Relaxed structures: I-42d CuInSe2(110) on F-43m CdTe(110)

2 cells of CuInSe2(110) on 3 of CdTe(110), with [1-10] along [1-1-2]; the film is strained by −2.3% and −2.6% in the plane and +2.5% along its normal. The learned potential PET-MAD placed the film on the substrate, for up to three pairs of terminations. DFT then relaxed up to 6 Å on each side of the interface, with the rest of the substrate held and the rest of the film rigid, and the same atoms of each slab alone.

The interface (30 Cd, 22 Cu, 22 In, 44 Se and 30 Te atoms), relaxed in r2SCAN+rVV10:
148
Lattice="4.6152 6.5269 0 -9.2304 6.5269 0 0 0 60.48" pbc="T T F"
Te -4.618 5.041 7.821
Te -0.002 5.041 7.821
Te -4.618 11.568 7.821
Cd -2.311 3.733 8.627
Cd 2.304 3.733 8.627
Cd -2.311 10.26 8.627
Cd -4.616 6.459 10.241
Cd -0.001 6.459 10.241
Cd -4.616 12.986 10.241
Te -6.926 8.105 10.369
Te -2.31 8.105 10.369
Te 2.305 8.106 10.369
Cd -2.308 3.264 12.632
Cd 2.308 3.264 12.632
Te -4.615 4.895 12.632
Te 0 4.895 12.632
Cd -2.308 9.79 12.632
Te -4.615 11.422 12.632
Cd 0 0 14.939
Te -2.308 1.632 14.939
Cd -4.615 6.527 14.939
Cd 0 6.527 14.939
Te -6.923 8.159 14.939
Te -2.308 8.159 14.939
Cd -2.308 3.264 17.247
Cd 2.308 3.264 17.247
Te -4.615 4.895 17.247
Te 0 4.895 17.247
Cd -2.308 9.79 17.247
Te -4.615 11.422 17.247
Cd 0 0 19.554
Te -2.308 1.632 19.554
Cd -4.615 6.527 19.554
Cd 0 6.527 19.554
Te -6.923 8.159 19.554
Te -2.308 8.159 19.554
Cd -2.308 3.264 21.862
Cd 2.308 3.263 21.862
Te -4.615 4.895 21.862
Te 0 4.895 21.862
Cd -2.308 9.79 21.862
Te -4.615 11.422 21.862
Cd 0 0 24.17
Te -2.308 1.632 24.17
Cd -4.615 6.527 24.17
Cd 0 6.527 24.17
Te -6.923 8.159 24.17
Te -2.308 8.159 24.17
Cd -2.552 3.45 26.272
Te -0.075 4.811 26.389
Cd 2.272 3.301 26.463
Te -4.558 11.316 26.456
Cd -2.164 9.716 26.557
Te -4.748 5.146 26.653
Cd -0.179 0.492 28.098
Te 2.076 8.315 28.439
Cd 0.272 6.246 28.759
Te -2.079 7.89 28.769
Te -7.094 8.352 28.925
Cd -4.707 6.672 29.195
Se -6.29 5.318 31.076
Se 0.841 5.422 31.262
In -1.701 9.267 31.295
In 0.977 2.855 31.411
Se -1.458 2.003 31.505
Se -4.207 8.634 31.537
Cu -4.421 6.302 32.044
Cu 2.832 6.278 32.069
Se -2.589 5.516 33.342
Cu -6.937 6.116 33.261
Cu -0.211 6.132 33.316
Se -0.431 8.513 33.481
Se -4.739 12.009 33.496
In -2.613 2.932 33.567
Se -7.36 8.467 33.686
In -5 9.466 33.811
Se -6.15 5.278 35.429
Se 0.743 5.309 35.407
Cu -1.36 9.421 35.505
Cu 0.84 2.933 35.612
In -3.725 6.15 35.597
In 3.174 6.214 35.62
Se -1.435 2.255 35.779
Se -3.628 8.717 35.842
Se -7.196 8.732 37.563
Se -0.273 8.732 37.563
Cu -2.606 2.893 37.692
In -7.213 6.147 37.69
In -0.29 6.147 37.69
Cu -4.913 9.42 37.692
Se -2.723 5.272 37.819
Se -5.031 11.799 37.819
Se -1.568 2.007 39.66
Se -3.875 8.534 39.66
In 0.865 2.885 39.788
Cu -3.761 6.155 39.791
Cu 3.162 6.155 39.791
In -1.443 9.412 39.788
Se -6.044 5.47 39.915
Se 0.879 5.47 39.915
Se -2.581 5.469 41.758
Se -4.888 11.995 41.758
In -2.598 2.883 41.885
Cu -7.221 6.156 41.887
Cu -0.298 6.156 41.887
In -4.905 9.41 41.885
Se -7.339 8.536 42.014
Se -0.416 8.536 42.014
Se -6.183 5.271 43.855
Se 0.74 5.271 43.855
Cu 0.854 2.892 43.987
In -3.75 6.148 43.984
In 3.172 6.148 43.984
Cu -1.453 9.418 43.987
Se -1.429 2.207 44.111
Se -3.736 8.733 44.111
Se -7.196 8.732 45.953
Se -0.273 8.732 45.953
Cu -2.606 2.893 46.083
In -7.213 6.147 46.081
In -0.29 6.147 46.081
Cu -4.913 9.42 46.083
Se -2.723 5.272 46.21
Se -5.031 11.799 46.21
Se -1.59 2.018 48.049
Se -3.897 8.545 48.049
In 0.853 2.851 48.169
Cu -3.776 6.159 48.169
Cu 3.146 6.159 48.169
In -1.454 9.378 48.169
Se -6.056 5.44 48.329
Se 0.867 5.44 48.329
Se -2.498 5.532 50.098
Se -4.806 12.059 50.098
In -2.614 2.976 50.258
Se -7.3 8.461 50.338
Se -0.377 8.461 50.338
In -4.922 9.503 50.258
Cu -7.012 6.004 50.499
Cu -0.089 6.004 50.499
Cu 0.487 3.164 51.698
Cu -1.821 9.691 51.698
In -4.289 6.318 51.76
In 2.634 6.318 51.76
Se -1.544 2.212 52.48
Se -3.852 8.739 52.48
Se -6.354 5.269 52.66
Se 0.569 5.269 52.66

The strained slab of I-42d CuInSe2(110) alone (22 Cu, 22 In and 44 Se atoms), relaxed in r2SCAN+rVV10:
88
Lattice="4.6152 6.5269 0 -9.2304 6.5269 0 0 0 34.56" pbc="T T F"
Se -6.096 5.632 6.505
Se 0.828 5.633 6.506
Se -1.62 2.094 6.685
Se -3.928 8.62 6.686
In 0.52 3.327 7.385
In -1.787 9.854 7.385
Cu -4.145 6.4 7.466
Cu 2.779 6.4 7.466
Cu -7.018 6.008 8.658
Cu -0.097 6.009 8.658
Se -2.506 5.467 8.836
Se -4.813 11.994 8.836
In -2.7 2.872 8.907
In -5.008 9.4 8.907
Se -7.385 8.425 9.066
Se -0.463 8.425 9.066
Se -6.176 5.285 10.836
Se 0.747 5.285 10.836
Cu 0.837 2.897 10.999
In -3.744 6.176 11.006
In 3.179 6.176 11.006
Cu -1.471 9.424 10.999
Se -1.455 2.229 11.119
Se -3.762 8.756 11.119
Se -7.205 8.732 12.96
Se -0.282 8.733 12.96
Cu -2.615 2.894 13.089
In -7.222 6.147 13.087
In -0.3 6.147 13.087
Cu -4.923 9.421 13.089
Se -2.733 5.273 13.216
Se -5.04 11.8 13.216
Se -1.577 2.008 15.057
Se -3.885 8.535 15.057
In 0.855 2.885 15.185
Cu -3.77 6.156 15.189
Cu 3.153 6.156 15.189
In -1.452 9.412 15.185
Se -6.053 5.471 15.312
Se 0.87 5.471 15.312
Se -2.59 5.469 17.155
Se -4.898 11.996 17.155
In -2.607 2.884 17.282
Cu -7.23 6.157 17.284
Cu -0.307 6.157 17.284
In -4.915 9.411 17.282
Se -7.348 8.536 17.411
Se -0.425 8.536 17.411
Se -6.192 5.271 19.253
Se 0.731 5.272 19.253
Cu 0.845 2.892 19.384
In -3.76 6.149 19.381
In 3.163 6.149 19.381
Cu -1.463 9.419 19.384
Se -1.438 2.207 19.508
Se -3.746 8.734 19.508
Se -7.205 8.732 21.351
Se -0.282 8.733 21.351
Cu -2.615 2.894 21.48
In -7.222 6.147 21.478
In -0.3 6.147 21.478
Cu -4.923 9.421 21.48
Se -2.733 5.273 21.607
Se -5.04 11.8 21.607
Se -1.599 2.019 23.446
Se -3.907 8.546 23.446
In 0.844 2.851 23.566
Cu -3.786 6.16 23.566
Cu 3.137 6.16 23.566
In -1.464 9.378 23.566
Se -6.065 5.441 23.726
Se 0.858 5.441 23.726
Se -2.508 5.532 25.496
Se -4.815 12.059 25.496
In -2.623 2.977 25.655
Se -7.309 8.461 25.735
Se -0.387 8.461 25.735
In -4.931 9.504 25.655
Cu -7.021 6.005 25.896
Cu -0.098 6.005 25.896
Cu 0.477 3.165 27.095
Cu -1.83 9.692 27.095
In -4.299 6.318 27.157
In 2.624 6.318 27.157
Se -1.553 2.213 27.877
Se -3.861 8.739 27.877
Se -6.363 5.269 28.058
Se 0.559 5.269 28.058
